Relaxed point defects in CdHg2Se2S (Cm)

Each is one defect in a periodic cell, named by the atoms that it adds and removes. Nearby atoms may have rearranged, and its site needn't be the most stable one. Unless it was free, the lattice is the bulk crystal's, which may come from another functional.

S in place of one Cd atom (Cd7Hg16S9Se16, charge +1, atomic moments summing to 0.7 μB), loosely relaxed in r2SCAN+rVV10:
48
Lattice="-2.5716 -8.5589 5.461 -2.5716 8.5589 5.461 -11.6012 0 -5.4797" pbc="T T T"
Se -10.282 0.07 -3.394
Hg -11.135 -2.369 -1.713
Hg -3.862 -0.047 -1.674
Hg -11.145 2.356 -1.747
Se -6.506 0.01 -1.352
Cd -7.199 -2.152 -0.029
Cd -7.212 2.161 -0.02
S -9.64 -6.388 0.444
S -9.708 -2.068 0.36
S -2.519 -0.002 0.407
S -9.723 2.096 0.354
Hg -3.336 -1.997 1.591
Hg -3.333 2.003 1.588
Hg -10.101 -4.215 1.733
Hg -10.114 4.224 1.726
Hg -10.248 0.015 1.79
Se -12.766 -4.297 2.184
Se -12.872 -0.041 2.245
Se -12.785 4.315 2.171
Se -5.855 -6.437 2.325
Se -5.881 -2.181 2.263
Se -5.881 2.163 2.266
Se -5.857 6.39 2.298
Hg -13.281 2.162 3.611
Hg -13.455 -2.223 3.665
Hg -6.371 -0.016 3.682
Hg -6.323 -4.288 3.808
Hg -6.327 4.251 3.822
Se -2.105 -2.18 4.035
Se -2.107 2.163 4.036
Se -8.992 -4.273 4.107
Se -16.091 -2.113 4.072
Se -9.017 0.005 4.112
Se -15.985 2.086 4.145
Se -9.001 4.278 4.103
Cd -2.703 -4.298 5.528
Cd -9.727 -2.142 5.453
Cd -2.603 -0.008 5.459
S -16.231 0.107 5.463
Cd -9.708 2.147 5.468
Cd -2.704 4.301 5.487
S -12.229 -2.155 5.891
S -5.11 0.005 5.916
S -5.162 -4.265 6.055
S -5.16 4.259 6.079
Hg -5.88 -2.061 7.188
Hg -12.68 -0.004 7.162
Hg -5.895 2.056 7.185

Hg in place of one S atom (Cd8Hg17S7Se16, charge +4), loosely relaxed in r2SCAN+rVV10:
48
Lattice="-2.5716 -8.5589 5.461 -2.5716 8.5589 5.461 -11.6012 0 -5.4797" pbc="T T T"
Se -10.295 0.009 -3.345
Hg -10.695 -2.059 -1.798
Hg -10.824 2.034 -1.766
Se -6.732 -0.01 -1.474
Se -13.376 -2.268 -1.386
Se -13.47 2.219 -1.322
Hg -4.429 -0.018 -0.663
Cd -13.613 -0.052 -0.155
Cd -14.095 -4.361 0.007
Cd -7.192 -2.208 0.003
Cd -7.235 2.193 -0.041
Cd -14.088 4.386 0.024
S -9.649 -2.048 0.477
S -9.677 2.058 0.467
S -2.458 -0.023 0.633
Hg -10.328 -4.264 1.388
Hg -10.3 4.291 1.388
Hg -3.212 -2.145 1.944
Hg -10.275 0.007 1.889
Hg -3.113 2.133 1.899
Se -5.714 -6.035 2.031
Se -5.746 6.153 2.096
Se -12.801 -4.411 2.243
Se -5.747 2.334 2.179
Se -12.779 4.356 2.248
Se -5.802 -2.331 2.272
Se -12.868 -0.01 2.289
Hg -6.547 0.024 2.966
Hg -13.249 -2.257 3.571
Hg -13.341 2.215 3.583
Se -9.187 -4.378 3.849
Se -9.139 4.416 3.831
Se -15.918 -2.123 4.013
Se -15.981 2.08 4.047
Hg -6.633 4.143 3.996
Hg -6.684 -4.276 4.051
Se -8.893 0.014 4.149
Cd -9.682 -2.253 5.236
Cd -9.712 2.292 5.193
S -4.997 -4.454 5.823
S -12.121 -2.112 5.819
S -12.133 2.142 5.808
S -4.995 4.508 5.791
Hg -12.929 0.02 6.841
Hg -5.725 -2.795 7.511
Hg -5.647 2.846 7.488
Hg -8.197 0.073 7.576
Cd -5.191 -0.053 10.786

Hg in place of one S atom (Cd8Hg17S7Se16, charge -2), relaxed in r2SCAN+rVV10:
48
Lattice="-2.5716 -8.5589 5.461 -2.5716 8.5589 5.461 -11.6012 0 -5.4797" pbc="T T T"
Hg -7.717 0.009 -3.629
Se -10.34 -0.025 -3.223
Hg -10.927 2.179 -1.862
Hg -10.966 -2.223 -1.841
Se -13.551 -2.1 -1.302
Se -6.454 0.005 -1.284
Se -13.509 2.121 -1.312
Cd -7.171 -2.164 0.043
Cd -0.099 0.007 -0.04
Cd -7.131 2.174 0.074
S -9.678 -2.156 0.41
S -2.616 0.018 0.418
S -9.651 2.138 0.407
S -9.721 -6.404 0.517
S -9.671 6.393 0.578
Hg -10.394 -0.001 1.592
Hg -10.322 -4.242 1.791
Hg -3.162 -2.035 1.794
Hg -3.157 2.063 1.806
Hg -10.348 4.199 1.782
Se -12.953 4.182 2.223
Se -12.922 -4.177 2.267
Se -5.821 -2.243 2.328
Se -12.879 -0.021 2.418
Se -5.813 2.21 2.378
Hg -6.738 -0.032 3.313
Hg -13.703 2.12 3.826
Hg -6.381 -4.45 3.882
Hg -13.631 -2.135 3.906
Hg -6.451 4.445 3.858
Se -2.135 -6.401 4.019
Se -9.062 -4.253 4.131
Se -9.331 -0.001 4.054
Se -9.105 4.24 4.133
Cd -2.75 4.35 5.408
Cd -2.717 -4.323 5.469
Cd -9.736 -2.155 5.604
Cd -2.678 0.008 5.644
Cd -9.785 2.14 5.599
S -5.211 4.375 6.043
S -5.185 -4.332 6.081
Hg -6.843 0.06 6.164
Hg -4.665 -1.738 6.545
Hg -4.585 1.794 6.524
Se -8.194 -2.207 7.732
Se -8.23 2.179 7.716
Hg -8.962 -0.023 9.019
Se -4.644 -2.123 9.467

Hg in place of one S atom (Cd8Hg17S7Se16, charge -4), loosely relaxed in r2SCAN+rVV10:
48
Lattice="-2.5716 -8.5589 5.461 -2.5716 8.5589 5.461 -11.6012 0 -5.4797" pbc="T T T"
Se -10.32 -0.047 -3.105
Hg -10.969 2.256 -1.899
Hg -11 -2.319 -1.808
Se -6.459 0.015 -1.349
Cd -7.247 -2.192 -0.114
Cd -7.26 2.202 -0.081
Cd -0.203 -0.032 0.177
S -9.785 -6.403 0.441
S -9.728 -2.099 0.391
S -9.749 2.071 0.362
S -2.727 0.003 0.502
S -9.695 6.411 0.529
Hg -3.555 -2.2 1.601
Hg -10.245 -4.218 1.744
Hg -3.529 2.185 1.664
Hg -10.257 4.161 1.723
Hg -10.295 -8.531 1.794
Hg -10.261 -0.013 1.917
Se -6.121 -2.123 2.232
Se -6.115 2.107 2.24
Se -12.89 4.127 2.222
Se -5.773 -6.332 2.266
Se -12.872 -4.092 2.286
Se -12.876 -0.027 2.294
Se -5.716 6.359 2.266
Hg -13.816 2.073 3.73
Hg -6.362 4.288 3.71
Hg -6.327 -4.278 3.784
Hg -4.952 -0.012 3.841
Hg -13.714 -2.046 3.867
Se -1.989 -2.233 3.97
Se -1.95 2.181 3.98
Se -9.094 -4.197 4.102
Se -8.929 0.046 4.132
Se -9.107 4.194 4.086
Se -2.205 -6.405 4.308
Se -2.125 6.395 4.257
Cd -2.617 -0.043 5.407
Cd -9.754 -2.05 5.533
Cd -2.822 4.2 5.497
Cd -2.793 -4.203 5.582
Cd -9.843 2.092 5.551
S -5.31 4.239 6
S -5.286 -4.23 6.07
Hg -6.795 0.135 6.131
Hg -4.595 -1.625 6.814
Hg -4.421 1.655 6.825
Hg -8.898 -0.003 9.037

Hg in place of one S atom (Cd8Hg17S7Se16, charge -1, atomic moments summing to 0.7 μB), relaxed in r2SCAN+rVV10:
48
Lattice="-2.5716 -8.5589 5.461 -2.5716 8.5589 5.461 -11.6012 0 -5.4797" pbc="T T T"
Se -10.367 0.003 -3.218
Hg -10.947 -2.179 -1.804
Hg -10.989 2.151 -1.79
Se -13.541 -2.074 -1.315
Se -6.513 0.013 -1.298
Cd -7.167 -2.17 0.039
Cd -0.117 -0.021 -0.034
Cd -7.18 2.203 0.019
S -9.672 -2.164 0.437
S -2.626 -0.025 0.395
S -9.684 2.157 0.427
S -9.696 6.417 0.546
S -9.632 -6.386 0.557
Hg -10.382 -0.005 1.6
Hg -10.324 -8.535 1.796
Hg -10.39 -4.247 1.794
Hg -3.142 -2.079 1.804
Hg -3.129 2.042 1.755
Hg -10.334 4.243 1.79
Se -12.988 -4.246 2.243
Se -5.8 -2.253 2.317
Se -5.795 2.209 2.29
Se -12.931 4.22 2.253
Se -12.887 -0.017 2.363
Hg -6.722 -0.021 3.23
Hg -13.587 -2.151 3.835
Hg -13.489 2.126 3.834
Hg -6.362 4.391 3.775
Hg -6.417 -4.437 3.883
Se -9.08 -4.219 4.111
Se -9.286 0.042 4.062
Se -9.028 4.28 4.101
Se -2.044 6.404 4.06
Se -2.024 2.076 4.195
Cd -2.72 -4.306 5.381
Cd -2.707 4.316 5.448
Cd -9.775 -2.134 5.577
Cd -9.692 2.207 5.606
Cd -2.808 0.029 5.652
S -5.177 4.315 5.995
S -5.168 -4.322 6.063
Hg -6.853 -0.118 6.119
Hg -4.55 -1.783 6.702
Hg -4.958 1.812 6.801
Se -8.219 -2.121 7.707
Se -8.178 2.2 7.752
Hg -9.054 0.043 9.028
Se -4.535 2.118 9.529

Hg in place of one S atom (Cd8Hg17S7Se16, charge -3, atomic moments summing to 0.7 μB), loosely relaxed in r2SCAN+rVV10:
48
Lattice="-2.5716 -8.5589 5.461 -2.5716 8.5589 5.461 -11.6012 0 -5.4797" pbc="T T T"
Se -10.356 -0.047 -3.189
Hg -10.927 2.2 -1.867
Hg -10.983 -2.27 -1.793
Se -6.509 0.016 -1.333
Cd -7.248 -2.159 -0.039
Cd -0.146 -0.001 0.031
Cd -7.209 2.155 0.058
S -9.781 -6.391 0.444
S -9.73 -2.128 0.43
S -9.72 2.104 0.406
S -2.664 0.024 0.453
S -9.716 6.414 0.529
Hg -3.318 -2.14 1.642
Hg -3.405 2.136 1.712
Hg -10.317 -8.524 1.776
Hg -10.269 -4.244 1.806
Hg -10.305 4.191 1.773
Hg -10.286 -0.001 1.883
Se -5.927 -2.217 2.234
Se -12.944 4.197 2.171
Se -5.847 -6.342 2.299
Se -12.905 -4.149 2.269
Se -12.895 -0.017 2.293
Se -5.73 6.343 2.268
Se -5.97 2.026 2.379
Hg -13.747 2.107 3.717
Hg -6.409 4.287 3.738
Hg -13.666 -2.075 3.845
Hg -6.402 -4.305 3.855
Se -1.982 -2.142 4.049
Hg -5.271 -0.18 3.952
Se -1.936 2.152 4.023
Se -2.17 -6.383 4.139
Se -8.945 0.03 4.106
Se -9.112 4.225 4.123
Se -9.115 -4.235 4.179
Cd -2.763 4.301 5.365
Cd -2.744 -4.245 5.509
Cd -9.781 -2.034 5.538
Cd -2.69 0.016 5.469
Cd -9.841 2.077 5.529
S -5.224 4.294 5.972
S -5.225 -4.287 6.069
Hg -6.929 0.18 6.301
Hg -4.697 -1.68 6.61
Hg -4.497 1.741 6.704
Hg -8.982 -0.036 9.057
Se -4.685 -2.1 9.484

Hg in place of one Se atom (Cd8Hg17S8Se15, charge +2), relaxed in r2SCAN+rVV10:
48
Lattice="-2.5716 -8.5589 5.461 -2.5716 8.5589 5.461 -11.6012 0 -5.4797" pbc="T T T"
Hg -10.276 -0.005 -3.225
Hg -3.816 -0.009 -1.776
Hg -11.041 -2.564 -1.501
Hg -11.071 2.569 -1.505
Se -13.53 6.375 -1.373
Se -6.479 -0.01 -1.332
Cd -7.145 -2.185 -0.002
Cd -7.149 2.168 -0.015
S -9.698 -6.392 0.438
S -9.67 6.373 0.425
S -9.632 -2.135 0.484
S -2.602 0.011 0.483
S -9.635 2.114 0.465
Hg -3.234 -2.182 1.647
Hg -3.245 2.205 1.654
Hg -10.196 -4.28 1.834
Hg -10.25 -0.006 1.799
Hg -10.213 4.256 1.804
Se -12.845 -4.268 2.188
Se -12.856 -0.007 2.209
Se -5.803 2.103 2.248
Se -12.856 4.26 2.187
Se -5.825 -6.423 2.258
Se -5.794 -2.113 2.253
Se -5.804 6.406 2.27
Hg -13.473 2.094 3.647
Hg -6.34 -4.261 3.678
Hg -13.479 -2.11 3.651
Hg -6.38 -0.008 3.741
Hg -6.373 4.24 3.675
Se -1.986 -2.103 4.029
Se -2.01 2.118 4.043
Se -1.927 -6.366 4.085
Se -8.973 -4.267 4.126
Se -9.016 -0.001 4.113
Se -9.004 4.256 4.111
Cd -2.685 -4.236 5.44
Cd -9.724 -2.14 5.46
Cd -2.654 -0.002 5.468
Cd -9.755 2.133 5.45
Cd -2.715 4.249 5.451
S -5.144 -4.235 5.918
S -5.127 -0.001 5.945
S -5.174 4.243 5.915
Hg -12.366 -0.017 7.114
Hg -5.787 -2.12 7.202
Hg -5.81 2.119 7.191
Cd -5.42 0.012 10.559

Hg in place of one Se atom (Cd8Hg17S8Se15, charge -2), loosely relaxed in r2SCAN+rVV10:
48
Lattice="-2.5716 -8.5589 5.461 -2.5716 8.5589 5.461 -11.6012 0 -5.4797" pbc="T T T"
Hg -10.484 0.217 -3.344
Hg -11.449 -1.982 -2.175
Hg -3.968 -0.069 -1.686
Hg -10.9 2.322 -1.627
Se -6.543 -0.008 -1.478
Se -13.39 6.289 -1.387
Cd -7.301 -2.106 -0.083
Cd -7.148 2.075 -0.017
S -9.808 -2.082 0.145
S -2.631 -0.083 0.52
S -9.624 2.168 0.555
S -9.561 6.535 0.62
Hg -10.475 -8.09 1.525
Hg -10.192 -4.098 1.641
Hg -10.232 -0.102 1.647
Hg -3.218 -2.245 1.827
Hg -3.247 2.054 1.824
Hg -10.28 4.38 1.759
Se -5.888 -2.184 2.169
Se -12.856 -0.045 2.229
Se -12.804 -4.214 2.263
Se -5.849 2.07 2.295
Se -12.867 4.285 2.283
Hg -6.283 4.313 3.649
Hg -6.455 -4.298 3.662
Hg -6.416 -0.126 3.731
Hg -13.199 2.098 3.701
Hg -13.196 -2.122 3.839
Se -9.079 -4.295 4.088
Se -9.057 -0.06 4.064
Se -1.975 2.066 4.134
Se -8.899 4.361 4.071
Se -15.953 2.013 4.189
Se -2.333 -2.356 4.305
Cd -9.397 2.168 5.414
Cd -9.701 -2.182 5.523
Cd -2.699 -0.055 5.503
Cd -2.602 4.202 5.524
Cd -2.751 -4.575 5.646
S -11.852 2.473 5.797
S -5.247 -4.392 5.946
S -5.1 4.248 5.932
S -5.188 0.034 5.963
Hg -5.602 -2.177 7.18
Hg -5.658 2.192 7.353
Se -8.221 -2.096 7.718
Se -8.27 2.071 7.8
Cd -5.452 -0.173 10.597

Hg in place of one Se atom (Cd8Hg17S8Se15, charge -4), loosely relaxed in r2SCAN+rVV10:
48
Lattice="-2.5716 -8.5589 5.461 -2.5716 8.5589 5.461 -11.6012 0 -5.4797" pbc="T T T"
Hg -11.588 -1.56 -3.161
Hg -11.08 1.403 -2.658
Hg -9.194 -0.652 -1.848
Hg -3.858 0.049 -1.596
Se -13.43 -6.31 -1.392
Se -6.436 -0.059 -1.4
Se -13.529 2.191 -1.211
Se -13.562 -2.151 -1.043
Cd -14.087 -8.474 0.023
Cd -7.186 2.041 0.012
Cd -14.138 4.354 0.127
Cd -14.252 -4.348 0.186
Cd -7.046 -2.136 0.177
S -9.699 2.117 0.305
S -2.492 0.059 0.517
S -9.469 -6.336 0.628
S -9.561 -2.196 0.565
S -9.533 6.406 0.644
Hg -10.273 0.014 1.583
Hg -10.327 4.171 1.587
Hg -10.443 -4.234 1.705
Hg -3.017 -2.09 1.994
Hg -3.193 2.057 1.978
Se -5.837 2.169 2.322
Se -5.68 -2.133 2.428
Se -12.849 -0.005 2.359
Se -12.823 4.424 2.425
Se -12.934 -4.429 2.465
Hg -6.463 -4.355 3.732
Hg -6.41 4.413 3.701
Hg -13.278 -2.211 3.84
Hg -6.487 0.031 3.786
Hg -13.144 2.225 3.784
Se -16.056 -2.135 4.032
Se -9.052 -4.325 4.14
Se -9.104 0.002 4.099
Se -9.015 4.354 4.083
Cd -9.695 -2.176 5.511
Cd -9.632 2.208 5.465
Cd -2.698 0.072 5.603
S -5.093 4.421 5.913
S -5.181 -4.412 5.961
S -5.205 0.073 6.002
Hg -13.943 0.112 6.227
Hg -5.644 -2.208 7.177
Hg -5.673 2.321 7.267
Se -8.257 -2.041 7.728
Se -8.275 2.126 7.729

Cd in place of one S atom (Cd9Hg16S7Se16, charge +2), relaxed in r2SCAN+rVV10:
48
Lattice="-2.5716 -8.5589 5.461 -2.5716 8.5589 5.461 -11.6012 0 -5.4797" pbc="T T T"
Se -10.32 -0.005 -3.238
Hg -10.868 2.111 -1.769
Hg -10.838 -2.121 -1.746
Hg -3.866 -0.005 -1.734
Se -13.516 -2.187 -1.387
Se -6.47 0.003 -1.378
Cd -13.941 -0.008 -0.067
Cd -7.149 -2.13 -0.006
Cd -0.076 0.005 -0.014
Cd -7.183 2.134 -0.021
S -2.549 0.001 0.417
S -9.631 -2.128 0.473
S -9.662 2.141 0.457
Hg -10.274 -4.284 1.674
Hg -10.299 0.007 1.695
Hg -10.254 4.294 1.691
Hg -3.155 -2.043 1.769
Hg -3.156 2.043 1.768
Se -12.864 -4.321 2.232
Se -5.763 2.224 2.239
Se -5.757 -2.213 2.268
Se -12.889 -0.018 2.298
Se -12.842 4.312 2.255
Hg -6.629 0.013 3.27
Hg -6.51 -4.325 3.722
Hg -13.376 -2.225 3.695
Hg -13.378 2.186 3.676
Hg -6.477 4.337 3.702
Se -9.093 -4.296 4.059
Se -16.041 -2.124 4.092
Se -9.085 0.013 4.101
Se -16.044 2.116 4.068
Se -1.941 2.185 4.102
Se -9.062 4.306 4.067
Cd -9.742 -2.167 5.415
Cd -9.751 2.188 5.425
Cd -2.622 -4.314 5.476
Cd -2.605 4.309 5.509
S -5.123 -4.384 5.863
S -12.21 -2.118 5.925
S -12.219 2.127 5.918
S -5.11 4.392 5.855
Cd -5.306 -0.002 5.987
Hg -12.86 0.005 7.197
Hg -5.86 2.635 7.443
Hg -5.832 -2.629 7.463
Se -8.364 -2.101 7.678
Se -8.39 2.116 7.696

Cd in place of one S atom (Cd9Hg16S7Se16, charge +4), relaxed in r2SCAN+rVV10:
48
Lattice="-2.5716 -8.5589 5.461 -2.5716 8.5589 5.461 -11.6012 0 -5.4797" pbc="T T T"
Se -10.344 -0.007 -3.231
Hg -10.798 -2.13 -1.754
Hg -10.849 2.106 -1.768
Hg -4.046 -0.021 -1.474
Se -13.466 -2.216 -1.352
Se -6.578 -0.009 -1.439
Se -13.506 2.215 -1.35
Cd -13.634 -0.003 -0.075
Cd -14.161 -4.331 0.041
Cd -7.093 -2.162 -0.024
Cd -7.119 2.147 -0.049
Cd -14.147 4.335 0.065
S -2.464 0.004 0.404
S -9.59 2.13 0.443
S -9.565 -2.104 0.463
Hg -10.298 -4.254 1.526
Hg -10.404 0.02 1.509
Hg -10.272 4.283 1.549
Hg -3.056 -1.966 1.833
Hg -3.077 1.978 1.819
Se -5.684 -2.245 2.227
Se -5.702 2.256 2.199
Se -5.836 -6.342 2.283
Se -12.808 -4.347 2.252
Se -12.788 4.324 2.268
Se -5.807 6.336 2.273
Se -12.852 -0.03 2.375
Hg -6.659 0.006 2.983
Hg -13.366 2.223 3.647
Hg -13.362 -2.288 3.688
Se -9.1 -4.341 3.936
Se -9.063 4.344 3.943
Hg -6.582 -3.99 3.98
Hg -6.534 3.994 3.988
Se -16.002 -2.128 4.09
Se -9.031 -0.001 4.129
Se -16.001 2.131 4.074
Cd -9.805 -2.329 5.385
Cd -9.804 2.333 5.377
S -5.062 -4.445 5.88
S -12.218 -2.093 5.916
S -12.22 2.125 5.895
S -5.049 4.449 5.904
Cd -7.849 0.007 6.498
Hg -12.947 0.03 7.1
Hg -5.817 -2.832 7.581
Hg -5.861 2.832 7.585
Cd -5.139 0.008 10.868

Cd in place of one S atom (Cd9Hg16S7Se16, charge -2), loosely relaxed in r2SCAN+rVV10:
48
Lattice="-2.5716 -8.5589 5.461 -2.5716 8.5589 5.461 -11.6012 0 -5.4797" pbc="T T T"
Se -10.344 -0.028 -3.269
Hg -10.932 2.163 -1.897
Hg -10.929 -2.232 -1.842
Hg -4.086 -0.118 -1.667
Se -13.511 -2.096 -1.315
Se -6.672 0.024 -1.331
Cd -7.245 -2.203 -0.011
Cd -14.15 0.073 0.148
Cd -7.12 2.21 0.129
S -9.744 -6.312 0.444
S -9.724 -2.178 0.439
S -2.612 0.066 0.426
S -9.662 2.171 0.365
S -9.752 6.372 0.516
Hg -10.263 0.035 1.653
Hg -3.04 -2.038 1.767
Hg -3.391 2.084 1.799
Hg -10.346 4.185 1.829
Hg -10.283 -4.26 1.929
Se -5.736 -2.199 2.162
Se -12.963 4.202 2.161
Se -12.907 -4.141 2.309
Se -12.821 0.032 2.425
Se -5.937 1.901 2.468
Hg -6.232 4.209 3.721
Hg -6.153 -4.257 3.781
Hg -13.795 2.153 3.768
Hg -13.767 -2.058 3.851
Se -2.208 -6.338 4.01
Hg -6.302 -0.444 4.103
Se -9.215 0.006 4.084
Se -1.941 2.162 4.094
Se -8.966 4.275 4.078
Se -8.907 -4.258 4.18
Cd -2.709 4.416 5.328
Cd -2.669 -8.524 5.388
Cd -2.704 -4.294 5.539
Cd -9.825 -2.135 5.52
Cd -9.804 2.173 5.482
S -5.169 4.384 5.985
S -5.207 -4.371 6.084
Hg -4.588 -1.691 6.3
Hg -4.635 1.736 6.486
Cd -6.997 0.081 6.631
Hg -12.862 0.056 7.106
Se -8.285 -2.113 7.707
Se -8.399 2.05 7.745
Se -4.761 -2.047 9.325

Cd in place of one S atom (Cd9Hg16S7Se16, charge -1, atomic moments summing to 0.6 μB), loosely relaxed in r2SCAN+rVV10:
48
Lattice="-2.5716 -8.5589 5.461 -2.5716 8.5589 5.461 -11.6012 0 -5.4797" pbc="T T T"
Se -10.385 -0.055 -3.284
Hg -10.897 2.127 -1.878
Hg -10.979 -2.192 -1.756
Hg -4.1 -0.134 -1.686
Se -6.67 0.022 -1.322
Se -13.513 2.192 -1.345
Se -13.6 -2.056 -1.221
Cd -7.24 -2.216 -0.023
Cd -14.245 0.128 0.188
Cd -7.132 2.192 0.155
S -9.728 -6.344 0.437
S -2.599 0.049 0.406
S -9.669 2.176 0.409
S -9.712 -2.18 0.479
S -9.723 6.381 0.523
Hg -10.273 0.033 1.667
Hg -3.031 -1.998 1.83
Hg -10.398 4.213 1.837
Hg -10.274 -4.295 1.917
Hg -3.3 2.02 1.857
Se -5.729 -2.264 2.156
Se -13.009 4.277 2.169
Se -12.886 -4.168 2.336
Se -12.834 0.018 2.415
Se -5.874 1.943 2.478
Hg -13.752 2.174 3.742
Hg -6.19 -4.289 3.801
Hg -6.254 4.231 3.781
Hg -13.74 -2.092 3.886
Hg -6.346 -0.39 3.924
Se -2.17 -6.331 3.985
Se -9.142 -0.021 4.13
Se -8.966 4.259 4.068
Se -8.904 -4.294 4.181
Cd -2.661 4.501 5.269
Cd -9.794 2.182 5.508
Cd -2.654 -4.338 5.564
Cd -9.793 -2.192 5.556
S -5.103 4.462 5.984
S -5.16 -4.423 6.065
Hg -4.878 -1.759 6.104
Hg -4.689 1.821 6.485
Cd -7.008 0.086 6.586
Hg -12.898 0.047 7.128
Se -8.236 -2.118 7.714
Se -8.341 2.031 7.736
Se -4.728 -2.003 9.182
Cd -5.232 0.028 10.794

Cd in place of one Se atom (Cd9Hg16S8Se15, charge +4), relaxed in r2SCAN+rVV10:
48
Lattice="-2.5716 -8.5589 5.461 -2.5716 8.5589 5.461 -11.6012 0 -5.4797" pbc="T T T"
Cd -11.636 -0.006 -5.394
Se -10.281 -0.021 -3.153
Hg -10.77 -2.26 -1.83
Hg -10.797 2.196 -1.84
Se -13.428 -2.042 -1.394
Se -13.443 2.051 -1.375
S -9.627 -6.365 0.422
Cd -7.298 -2.68 0.399
S -9.696 -2.133 0.438
S -2.608 0.007 0.387
S -9.684 2.181 0.424
Cd -7.279 2.697 0.391
S -9.613 6.411 0.467
Cd -4.89 -0.005 1.37
Hg -10.555 -4.287 1.543
Hg -10.435 0.038 1.517
Hg -10.573 4.32 1.534
Hg -2.879 -2.577 1.844
Hg -2.845 2.533 1.822
Se -13.044 -4.225 2.184
Se -12.944 -0.019 2.199
Se -13.059 4.193 2.168
Se -5.701 -2.232 2.358
Se -5.683 2.234 2.353
Hg -13.422 -2.118 3.707
Hg -13.489 2.07 3.68
Hg -6.669 -4.609 3.925
Se -9.198 -4.277 3.924
Se -9.215 0.002 3.913
Se -9.229 4.296 3.928
Hg -6.703 4.603 3.906
Hg -6.69 0.009 4.015
Se -1.95 -6.46 4.119
Se -16.076 -2.09 4.1
Cd -2.586 -4.231 5.286
Cd -9.727 2.115 5.346
Cd -2.611 4.258 5.271
Cd -9.72 -2.111 5.353
Cd -2.744 -0.006 5.46
S -5.109 4.136 5.741
S -5.088 -4.136 5.757
S -5.186 -0.001 5.947
Hg -13.101 0.037 6.683
Hg -5.661 -2.145 7.274
Hg -5.693 2.14 7.26
Se -8.333 -2.253 7.595
Se -8.359 2.238 7.598
Hg -8.331 -0.012 8.86

Cd in place of one Se atom (Cd9Hg16S8Se15, charge -2), relaxed in r2SCAN+rVV10:
48
Lattice="-2.5716 -8.5589 5.461 -2.5716 8.5589 5.461 -11.6012 0 -5.4797" pbc="T T T"
Hg -11.777 -1.37 -3.326
Hg -8.307 -0.056 -3.333
Hg -10.779 1.47 -3.185
Cd -9.469 -2.135 -1.958
Se -13.433 -6.223 -1.357
Se -13.251 2.235 -1.271
Se -6.349 -0.021 -1.229
Se -13.518 -2.087 -1.107
S -9.652 2.041 0.046
Cd -14.14 4.38 0.004
Cd -7.121 2.13 0.064
Cd -14.275 -4.207 0.207
Cd -6.932 -2.136 0.222
S -2.707 0.076 0.496
S -9.504 -2.13 0.554
S -9.55 6.476 0.623
S -9.643 -6.543 0.746
Hg -10.231 4.106 1.28
Hg -10.469 -4.242 1.597
Hg -10.263 0.196 1.596
Hg -3.187 -2.092 2.022
Hg -3.126 2.083 2.088
Se -5.68 -6.31 2.25
Se -12.849 0.049 2.264
Se -12.741 4.137 2.311
Se -5.795 2.264 2.363
Se -12.926 -4.303 2.469
Se -5.768 -2.153 2.542
Hg -6.393 -8.47 3.62
Hg -13.21 -2.056 3.809
Hg -6.511 0.133 3.757
Hg -6.551 4.411 3.809
Hg -6.506 -4.391 3.926
Hg -13.232 2.057 3.924
Se -9.181 4.332 4.028
Se -9.108 -4.283 4.063
Se -15.984 -1.976 4.134
Se -9.141 0.059 4.073
Cd -2.812 -8.334 5.288
Cd -9.673 -2.141 5.48
Cd -2.682 0.175 5.469
Cd -9.76 2.211 5.519
S -5.074 4.464 5.924
S -5.17 0.109 5.972
S -5.171 -4.331 6.075
Hg -5.601 2.319 7.217
Hg -5.61 -2.106 7.262
Se -8.266 -2.097 7.731
